Relaxed crystal structures

Ir3Zn (Pm-3m), relaxed in r2SCAN:
{"group": "Pm-3m", "cell": {"a": 3.835}, "sites": [["Zn", "1a", 0, 0, 0], ["Ir", "3c", 0, 0.5, 0.5]]}

Ir3Pt (Pm-3m), relaxed in r2SCAN:
{"group": "Pm-3m", "cell": {"a": 3.868}, "sites": [["Pt", "1a", 0, 0, 0], ["Ir", "3c", 0, 0.5, 0.5]]}

Ir3Pt (R-3m), relaxed in r2SCAN:
{"group": "R-3m", "cell": {"a": 2.736, "c": 26.802}, "sites": [["Pt", "3a", 0, 0, 0], ["Ir", "3b", 0, 0, 0.5], ["Ir", "6c", 0, 0, 0.2479]]}

Ir3Zn (Pmmn), relaxed in r2SCAN:
{"group": "Pmmn", "origin": 2, "cell": {"a": 5.468, "b": 4.423, "c": 4.645}, "sites": [["Zn", "2a", 0.25, 0.25, 0.6612], ["Ir", "2b", 0.25, 0.75, 0.3401], ["Ir", "4f", -0.0025, 0.25, 0.1609]]}
